Relaxed structures from a DFT study of one added water molecule (whole or as two hydroxyls) in amorphous InGaZnO4 (cooled at 3 K/ps)

They can include metastable forms and reference structures, such as a clean host or a free molecule. Learned potentials proposed many of the starting structures, and made any amorphous part.

A periodic cell (Ga24H2In24O97Zn24), relaxed in r2SCAN:
171
Lattice="12.7998 0 0 0 12.7998 0 0 0 12.7998" pbc="T T T"
In 1.616 2.473 0.034
O 7.002 11.365 0.062
O 4.241 6.473 0.315
O 1.625 11.864 0.339
O 6.456 8.704 0.406
In 10.125 6.192 0.509
O 9.654 10.387 0.567
O 11.509 12.315 0.69
O 1.908 4.7 0.787
O 4.591 3.529 0.858
O 11.888 4.883 0.919
O 11.296 7.726 0.992
Ga 3.538 8.096 0.957
O 12.587 1.97 1.051
O 1.708 8.034 1.091
O 9.095 4.485 1.152
O 4.573 10.816 1.212
Ga 3.688 5.045 1.328
In 3.34 12.553 1.251
O 5.28 0.585 1.536
O 12.659 9.809 1.463
Ga 0.232 11.585 1.483
Zn 9.64 12.367 1.618
O 2.471 1.593 1.741
In 10.844 3.119 1.677
O 6.792 6.253 1.827
Ga 6.267 11.761 1.778
Ga 5.288 2.342 2.086
Ga 0.55 5.143 2.052
O 7.042 2.944 2.316
Ga 7.662 4.732 2.328
In 10.598 9.256 2.257
O 9.921 1.396 2.357
Zn 6.728 8.355 2.424
O 7.83 12.519 2.489
O 4.367 8.227 2.607
Ga 0.794 8.584 2.667
O 8.672 8.721 2.946
In 0.845 1.53 3.051
O 3.511 5.276 3.118
O 0.448 6.652 3.085
O 6.316 10.431 3.15
O 10.28 11.162 3.109
O 0.331 12.215 3.223
O 0.862 3.757 3.264
H 10.731 5.104 3.422
In 4.171 10.152 3.447
O 10.8 4.134 3.54
O 3.193 12.006 3.459
In 8.298 1.535 3.658
O 4.513 2.651 3.718
O 12.031 8.846 3.823
O 1.992 9.492 3.825
In 8.295 10.886 3.863
Zn 2.745 3.661 4.092
O 7.888 4.828 4.139
In 4.613 6.677 4.152
Zn 3.915 0.823 4.33
O 12.017 1.649 4.427
O 10.314 6.479 4.425
O 6.416 7.719 4.447
In 11.153 12.575 4.355
Zn 6.184 3.743 4.471
Ga 11.993 7.126 4.45
Zn 8.55 7.503 4.526
O 2.175 1.714 4.721
Zn 12.349 3.5 4.729
O 6.866 2.078 5.013
In 1.432 11.38 4.975
O 9.08 12.667 4.983
H 10.413 2.248 5.13
O 9.503 2.513 5.369
In 9.532 4.689 5.481
O 5.342 5.143 5.479
Zn 1.846 8.401 5.502
O 8.221 9.643 5.5
O 4.498 10.017 5.599
O 5.23 12.76 5.617
O 3.324 7.229 5.769
O 0.381 7.126 5.862
O 12.209 11.661 5.92
O 2.141 4.233 5.992
In 6.265 9.045 6.075
O 11.986 4.618 6.201
O 8.47 6.519 6.326
Ga 5.831 1.505 6.397
Ga 0.866 5.462 6.455
O 2.603 12.362 6.505
Zn 4.029 4.293 6.61
O 1.359 9.902 6.59
Ga 4.26 11.563 6.613
Zn 8.723 0.701 6.693
Zn 6.655 5.926 6.684
In 2.258 1.698 6.812
O 4.284 2.409 6.825
Zn 12.203 9.88 7.033
Ga 8.956 10.084 7.132
O 10.431 9.067 7.346
Ga 3.836 7.272 7.512
O 5.662 7.552 7.472
O 7.18 1.507 7.619
O 9.582 4.231 7.629
Zn 9.731 7.26 7.587
Zn 11.996 12.753 7.554
O 0.424 1.361 7.738
O 8.547 11.729 7.743
O 7.371 9.443 7.95
O 10.184 1.032 8.1
Zn 11.567 4.828 8.136
O 3.838 5.503 8.142
O 0.75 5.613 8.331
O 4.902 11.096 8.298
O 6.46 4.913 8.352
Zn 1.886 9.895 8.525
Ga 9.918 2.72 8.661
O 3.076 8.292 8.824
O 0.11 9.072 8.839
O 11.423 11.369 8.787
O 2.346 2.806 8.906
Zn 8.245 4.934 8.894
O 11.012 6.516 8.857
Zn 6.795 11.087 8.937
Zn 2.24 4.759 9.1
O 4.64 0.832 9.324
O 8.482 6.893 9.284
In 6.719 8.021 9.326
Zn 0.042 7.214 9.367
In 6.673 1.843 9.547
O 11.484 3.33 9.464
In 9.577 12.254 9.512
In 0.435 2.184 9.626
Ga 5.082 5.147 9.578
Ga 4.039 11.926 9.742
O 8.492 3.064 9.844
Ga 11.511 9.786 9.849
O 2.297 11.371 9.771
Ga 3.643 2.173 10.057
O 5.111 3.348 10.127
O 7.425 12.578 10.058
O 5.484 6.788 10.493
Ga 9.934 6.918 10.476
O 9.716 10.301 10.599
O 3.233 5.348 10.665
In 3.348 7.48 10.747
O 6.598 9.65 10.675
O 11.315 8.109 10.879
O 0.252 0.885 11.234
O 1.167 7.204 11.152
Zn 1.124 11.852 11.235
O 0.715 3.709 11.258
O 10.256 0.053 11.392
O 10.129 5.252 11.369
O 4.884 11.752 11.386
Zn 11.646 4.073 11.452
O 12.412 10.459 11.458
O 3.118 1.687 11.693
Ga 6.521 12.696 11.692
O 6.754 1.738 11.765
Zn 1.574 5.402 11.786
In 8.628 3.546 11.922
O 6.92 4.686 11.893
Zn 5.55 3.287 12.07
O 8.684 7.378 12.052
O 3.803 8.977 12.111
In 8.227 9.483 12.113
Ga 10.742 11.168 12.081
O 10.493 2.644 12.334
Ga 5.333 10.081 12.298
Ga 11.562 1.065 12.363
In 0.017 8.483 12.476
In 6.47 6.626 12.572

A periodic cell (Ga24H2In24O97Zn24), relaxed in HSE06:
171
Lattice="12.7998 0 0 0 12.7998 0 0 0 12.7998" pbc="T T T"
In 1.609 2.478 0.052
O 7.002 11.381 0.069
O 4.239 6.473 0.324
O 6.465 8.713 0.387
O 1.619 11.863 0.367
In 10.138 6.202 0.482
O 9.639 10.379 0.586
O 11.501 12.322 0.713
O 1.91 4.7 0.793
O 4.577 3.521 0.852
O 11.89 4.885 0.889
O 12.573 1.979 1.046
O 11.278 7.738 0.987
Ga 3.532 8.094 0.955
O 9.1 4.507 1.126
O 1.704 8.068 1.087
O 4.569 10.83 1.2
Ga 3.689 5.043 1.328
In 3.326 12.542 1.287
O 12.638 9.809 1.474
Ga 0.22 11.578 1.497
O 5.262 0.595 1.564
Zn 9.623 12.393 1.638
O 2.442 1.575 1.747
In 10.83 3.127 1.658
O 6.809 6.294 1.793
Ga 6.256 11.772 1.773
Ga 0.536 5.128 2.046
Ga 5.244 2.35 2.104
O 9.8 1.459 2.271
Ga 7.675 4.778 2.29
In 10.577 9.247 2.276
O 6.962 3.043 2.426
Zn 6.736 8.384 2.411
O 7.802 12.52 2.534
O 4.341 8.234 2.61
Ga 0.787 8.592 2.666
O 8.68 8.67 2.988
In 0.826 1.517 3.052
O 3.542 5.272 3.115
O 0.443 6.65 3.056
O 6.317 10.41 3.108
O 10.26 11.167 3.12
O 0.333 12.2 3.24
O 0.869 3.746 3.252
H 10.737 5.107 3.443
In 4.181 10.146 3.448
O 10.843 4.136 3.497
O 3.196 11.985 3.461
In 8.292 1.528 3.69
O 4.471 2.627 3.733
O 12.021 8.829 3.813
O 1.979 9.492 3.833
In 8.281 10.884 3.854
Zn 2.731 3.657 4.092
O 7.957 5.008 4.089
In 4.593 6.686 4.158
Zn 3.875 0.815 4.347
O 11.952 1.638 4.348
Zn 6.208 3.782 4.401
O 10.355 6.423 4.444
Ga 12.006 7.114 4.434
Zn 8.453 7.218 4.386
O 6.393 7.707 4.446
In 11.159 12.537 4.39
O 2.119 1.695 4.745
Zn 12.343 3.48 4.71
O 6.891 2.152 5.039
H 10.405 2.27 5.038
In 1.438 11.364 4.986
O 9.1 12.697 4.996
O 9.514 2.556 5.309
In 9.56 4.678 5.495
O 5.356 5.137 5.453
Zn 1.838 8.397 5.506
O 8.127 9.785 5.528
O 4.537 10.032 5.583
O 5.243 12.791 5.603
O 0.394 7.1 5.836
O 3.347 7.26 5.778
O 12.227 11.674 5.942
O 2.163 4.259 5.976
In 6.275 9.026 6.071
O 12.013 4.574 6.209
O 8.474 6.464 6.334
Ga 5.833 1.537 6.383
Ga 0.867 5.448 6.452
O 2.634 12.347 6.479
Zn 4.042 4.289 6.596
O 1.349 9.899 6.596
Ga 4.301 11.572 6.593
Zn 8.708 0.651 6.737
Zn 6.642 5.917 6.691
In 2.268 1.665 6.826
O 4.27 2.401 6.823
Zn 12.193 9.88 7.051
Ga 8.939 10.086 7.131
O 10.414 9.07 7.279
Ga 3.851 7.273 7.519
O 5.672 7.553 7.479
O 7.16 1.491 7.628
O 9.61 4.2 7.631
Zn 9.733 7.269 7.56
Zn 11.999 12.751 7.59
O 0.466 1.325 7.782
O 8.561 11.714 7.793
O 7.381 9.419 7.961
O 10.182 1.021 8.123
Zn 11.58 4.823 8.143
O 3.854 5.504 8.132
O 0.757 5.62 8.324
O 4.915 11.123 8.287
O 6.461 4.907 8.36
Zn 1.886 9.892 8.532
Ga 9.937 2.709 8.684
Zn 8.258 4.93 8.849
O 11.012 6.519 8.841
O 3.087 8.29 8.826
O 11.416 11.355 8.807
O 2.353 2.812 8.917
O 0.104 9.079 8.851
Zn 6.803 11.068 8.95
Zn 2.254 4.764 9.08
O 8.489 6.884 9.275
In 6.738 8.011 9.331
O 4.638 0.843 9.351
Zn 0.038 7.218 9.374
O 11.509 3.317 9.466
In 9.586 12.241 9.544
In 6.672 1.832 9.554
In 0.46 2.185 9.649
Ga 5.084 5.15 9.578
Ga 4.042 11.93 9.733
O 8.495 3.059 9.842
O 2.306 11.371 9.78
Ga 11.528 9.793 9.885
Ga 3.646 2.187 10.075
O 5.11 3.359 10.143
O 7.437 12.575 10.062
O 5.495 6.788 10.491
Ga 9.94 6.923 10.456
O 3.235 5.378 10.646
O 9.733 10.295 10.63
In 3.346 7.491 10.741
O 6.625 9.637 10.675
O 11.327 8.098 10.876
O 0.227 0.876 11.226
O 1.172 7.212 11.168
O 0.733 3.708 11.267
Zn 1.136 11.86 11.255
O 10.252 0.037 11.417
O 10.147 5.261 11.354
O 4.904 11.726 11.361
Zn 11.664 4.066 11.468
O 12.411 10.454 11.491
O 3.064 1.684 11.68
O 6.729 1.719 11.749
Ga 6.519 12.684 11.678
Zn 1.596 5.403 11.787
In 8.664 3.599 11.886
O 6.938 4.691 11.929
O 8.693 7.381 12.035
Zn 5.581 3.288 12.083
O 3.822 8.961 12.111
In 8.236 9.477 12.113
Ga 10.74 11.162 12.116
O 10.491 2.649 12.316
Ga 5.339 10.081 12.298
Ga 11.554 1.063 12.367
In 0.012 8.479 12.49
In 6.465 6.641 12.558

A periodic cell (Ga24H2In24O97Zn24), relaxed in r2SCAN:
171
Lattice="12.7998 0 0 0 12.7998 0 0 0 12.7998" pbc="T T T"
O 6.971 11.316 0.028
In 1.604 2.419 0.078
O 8.213 1.864 0.284
O 4.128 6.377 0.317
O 1.671 11.873 0.336
O 6.41 8.629 0.359
O 9.623 10.425 0.595
O 11.531 12.299 0.699
O 1.878 4.64 0.892
In 9.857 6.425 0.855
O 4.742 3.563 1.006
O 11.361 7.73 0.984
Ga 3.472 8.004 0.956
H 7.809 2.188 1.132
O 1.658 8.042 1.082
O 12.639 1.948 1.196
O 11.803 4.858 1.196
O 4.585 10.793 1.223
O 9.091 4.527 1.291
In 3.341 12.532 1.347
Ga 3.671 4.969 1.413
O 12.628 9.829 1.488
Ga 0.265 11.582 1.467
O 5.28 0.565 1.56
Zn 9.576 12.294 1.626
Ga 6.308 11.772 1.739
O 2.53 1.607 1.811
O 6.54 6.135 1.812
In 10.827 3.098 1.888
Ga 5.319 2.287 2.18
Ga 0.541 5.103 2.19
Ga 7.571 4.729 2.313
Zn 6.795 8.298 2.331
In 10.559 9.235 2.284
O 7.12 2.885 2.419
O 8.844 7.899 2.412
O 10.163 1.171 2.49
O 7.777 12.681 2.541
O 4.333 8.174 2.586
Ga 0.758 8.589 2.664
O 6.463 10.37 3.034
In 0.886 1.534 3.132
O 0.537 6.666 3.134
O 3.457 5.196 3.205
O 10.084 11.075 3.221
O 0.38 12.179 3.211
In 4.227 10.102 3.401
O 0.638 3.738 3.451
O 3.263 11.973 3.488
In 8.537 1.736 3.727
O 11.991 8.798 3.83
O 1.992 9.478 3.81
O 4.706 2.596 3.86
O 10.126 3.298 4.044
O 7.821 5.032 4.111
In 4.641 6.648 4.112
In 8.127 11.268 4.07
Zn 2.655 3.686 4.208
Zn 8.468 7.054 4.228
O 6.479 7.702 4.328
In 11.186 12.541 4.285
Zn 3.954 0.793 4.38
O 10.371 6.318 4.356
Ga 11.99 7.056 4.424
Zn 6.223 3.786 4.527
O 12.303 1.394 4.733
O 2.296 1.783 4.743
Zn 11.994 3.215 4.881
In 1.447 11.327 4.976
O 9.145 0.119 5.067
O 7.267 2.368 5.269
O 8.245 9.747 5.4
O 5.45 0.008 5.544
In 9.542 4.733 5.477
O 5.332 5.17 5.504
Zn 1.818 8.333 5.454
O 4.682 10.05 5.504
O 3.384 7.282 5.718
O 0.362 7.068 5.865
O 12.186 11.543 5.892
In 6.371 8.947 6.012
O 2.142 4.209 6.09
O 11.923 4.549 6.224
Ga 5.943 1.601 6.339
O 8.483 6.489 6.323
O 2.747 12.366 6.386
Ga 0.796 5.389 6.456
Ga 4.422 11.589 6.514
Zn 4.048 4.27 6.639
O 1.391 9.853 6.569
Zn 6.679 5.894 6.704
In 2.272 1.675 6.848
O 4.351 2.391 6.839
Zn 8.664 0.534 6.857
Zn 12.221 9.778 6.982
Ga 9.022 9.976 7.064
O 10.47 8.945 7.276
O 5.681 7.528 7.447
O 9.492 4.029 7.531
Ga 3.854 7.268 7.47
Zn 12.034 12.667 7.51
Zn 9.73 7.179 7.635
O 7.144 1.37 7.689
O 0.492 1.221 7.848
O 8.586 11.587 7.761
O 7.467 9.3 7.886
O 10.172 0.96 8.106
O 3.829 5.513 8.132
Zn 11.542 4.737 8.17
O 4.966 11.071 8.216
O 6.458 4.881 8.34
O 0.705 5.562 8.333
Zn 1.858 9.823 8.499
Ga 9.893 2.632 8.72
O 3.104 8.282 8.793
O 0.1 8.991 8.817
O 11.418 11.297 8.768
O 2.303 2.8 8.918
Zn 8.247 4.832 8.873
O 10.969 6.399 8.917
Zn 6.847 10.965 8.888
Zn 2.223 4.758 9.085
O 4.51 0.756 9.318
O 8.488 6.767 9.338
In 6.759 7.941 9.313
Zn 12.793 7.141 9.392
O 11.437 3.28 9.465
In 9.605 12.192 9.54
In 6.623 1.812 9.568
Ga 5.07 5.12 9.555
Ga 3.987 11.819 9.629
In 0.38 2.206 9.685
O 2.242 11.308 9.726
O 8.48 3.015 9.914
Ga 11.537 9.75 9.851
Ga 3.611 2.158 10.039
O 5.098 3.321 10.04
O 7.442 12.495 10.021
O 5.469 6.754 10.482
O 3.242 5.315 10.642
Ga 9.932 6.855 10.576
O 6.641 9.6 10.612
In 3.315 7.449 10.698
O 9.737 10.294 10.654
O 11.311 8.092 10.853
O 1.169 7.144 11.156
Zn 1.129 11.821 11.233
O 0.702 3.734 11.333
O 4.784 11.534 11.292
O 10.381 0.071 11.354
O 0.373 0.933 11.354
O 12.434 10.437 11.46
Ga 6.374 12.466 11.529
O 6.275 1.485 11.646
O 10.199 5.32 11.613
O 3.301 2.045 11.798
Zn 11.78 4.27 11.946
O 6.875 4.563 11.937
Zn 1.675 5.367 11.857
Zn 5.334 3.204 12.045
In 8.783 3.679 11.978
O 8.635 7.378 12.059
O 3.756 8.89 12.12
In 8.215 9.469 12.103
Ga 10.771 11.177 12.101
Ga 5.268 9.975 12.329
Ga 11.597 1.098 12.441
H 7.394 1.621 12.512
O 10.666 2.718 12.467
In 6.366 6.517 12.539
In 0.013 8.449 12.465

A periodic cell (Ga24H2In24O97Zn24), relaxed in HSE06:
171
Lattice="12.7998 0 0 0 12.7998 0 0 0 12.7998" pbc="T T T"
O 6.958 11.314 0.029
In 1.597 2.418 0.081
O 8.188 1.904 0.27
O 4.134 6.37 0.34
O 6.416 8.63 0.345
O 1.672 11.873 0.355
O 9.619 10.422 0.588
O 11.53 12.303 0.701
In 9.825 6.451 0.842
O 1.888 4.637 0.9
O 4.753 3.559 1.018
O 11.346 7.727 0.97
Ga 3.466 7.994 0.965
H 7.796 2.215 1.123
O 1.656 8.061 1.082
O 12.633 1.952 1.191
O 11.808 4.835 1.207
O 4.578 10.798 1.228
O 9.1 4.547 1.284
Ga 3.677 4.958 1.425
In 3.329 12.523 1.381
O 12.618 9.827 1.485
Ga 0.258 11.577 1.471
O 5.265 0.558 1.581
Zn 9.58 12.303 1.629
Ga 6.305 11.776 1.739
O 2.504 1.589 1.808
O 6.584 6.148 1.787
In 10.813 3.095 1.876
Ga 5.327 2.282 2.186
Ga 0.544 5.09 2.187
Ga 7.583 4.729 2.308
Zn 6.805 8.286 2.324
In 10.561 9.237 2.271
O 7.123 2.889 2.424
O 8.857 7.905 2.416
O 10.133 1.197 2.473
O 7.775 12.677 2.54
O 4.317 8.178 2.599
Ga 0.752 8.59 2.662
O 6.461 10.377 3.029
In 0.875 1.528 3.131
O 0.525 6.661 3.112
O 3.476 5.198 3.211
O 10.089 11.079 3.217
O 0.381 12.172 3.215
O 0.647 3.731 3.448
In 4.239 10.101 3.404
O 3.267 11.956 3.493
In 8.539 1.738 3.735
O 11.977 8.783 3.808
O 1.975 9.478 3.816
O 4.699 2.586 3.857
O 10.113 3.305 4.044
O 7.82 5.027 4.104
In 4.625 6.656 4.132
In 8.134 11.27 4.051
Zn 2.642 3.684 4.211
Zn 8.468 7.038 4.227
O 6.469 7.696 4.333
In 11.186 12.527 4.295
Zn 3.939 0.791 4.389
O 10.373 6.312 4.381
Ga 11.99 7.048 4.407
Zn 6.219 3.78 4.521
O 12.271 1.396 4.69
O 2.275 1.775 4.754
Zn 11.986 3.222 4.861
In 1.44 11.313 4.977
O 9.143 0.115 5.062
O 7.253 2.352 5.261
O 8.217 9.779 5.398
In 9.539 4.731 5.476
O 5.329 5.167 5.498
Zn 1.81 8.333 5.459
O 4.697 10.054 5.497
O 5.435 0.012 5.553
O 3.392 7.305 5.732
O 0.366 7.052 5.838
O 12.193 11.561 5.894
In 6.368 8.947 6.004
O 2.151 4.23 6.084
O 11.936 4.534 6.227
Ga 5.936 1.597 6.343
O 8.486 6.467 6.328
O 2.745 12.352 6.369
Ga 0.794 5.386 6.454
Ga 4.422 11.584 6.51
Zn 4.049 4.266 6.641
O 1.377 9.855 6.572
Zn 6.669 5.901 6.699
In 2.279 1.651 6.85
O 4.338 2.38 6.834
Zn 8.655 0.518 6.866
Zn 12.207 9.795 7.001
Ga 9.006 9.976 7.055
O 10.454 8.95 7.24
O 5.684 7.538 7.447
O 9.5 4.016 7.522
Ga 3.864 7.268 7.479
Zn 12.038 12.676 7.525
Zn 9.735 7.186 7.631
O 7.134 1.377 7.694
O 8.591 11.577 7.779
O 0.526 1.203 7.873
O 7.46 9.29 7.866
O 10.161 0.953 8.115
O 3.843 5.516 8.133
Zn 11.551 4.735 8.168
O 4.965 11.087 8.213
O 6.466 4.906 8.347
O 0.713 5.573 8.326
Zn 1.855 9.818 8.504
Ga 9.897 2.629 8.719
O 3.107 8.277 8.799
O 0.093 8.995 8.823
O 11.42 11.288 8.768
O 2.304 2.807 8.928
Zn 8.258 4.834 8.854
O 10.969 6.393 8.915
Zn 6.85 10.95 8.899
Zn 2.235 4.766 9.071
O 4.504 0.758 9.346
O 8.499 6.774 9.336
In 6.774 7.934 9.305
O 11.455 3.258 9.435
Zn 12.791 7.142 9.397
In 9.614 12.182 9.544
In 6.63 1.807 9.575
Ga 5.081 5.13 9.558
Ga 3.99 11.818 9.631
In 0.395 2.212 9.694
O 2.252 11.301 9.738
O 8.486 3.019 9.911
Ga 11.547 9.755 9.87
Ga 3.62 2.175 10.042
O 5.111 3.327 10.032
O 7.453 12.497 10.023
O 5.476 6.765 10.479
O 3.249 5.339 10.633
Ga 9.939 6.854 10.573
O 6.687 9.591 10.587
In 3.314 7.46 10.697
O 9.754 10.296 10.659
O 11.319 8.086 10.851
O 1.177 7.147 11.171
Zn 1.137 11.818 11.249
O 10.396 0.061 11.348
O 0.694 3.738 11.346
O 4.807 11.506 11.275
O 0.375 0.94 11.353
O 12.436 10.429 11.475
Ga 6.38 12.458 11.521
O 6.27 1.474 11.639
O 10.194 5.322 11.612
O 3.29 2.098 11.796
O 6.877 4.575 11.938
Zn 1.696 5.356 11.856
Zn 5.336 3.206 12.046
In 8.783 3.696 11.968
Zn 11.775 4.268 11.985
O 8.644 7.392 12.052
O 3.773 8.87 12.131
In 8.218 9.471 12.091
Ga 10.775 11.176 12.106
Ga 11.599 1.1 12.437
Ga 5.263 9.979 12.357
H 7.378 1.644 12.504
O 10.652 2.711 12.464
In 6.353 6.52 12.533
In 0.008 8.436 12.47
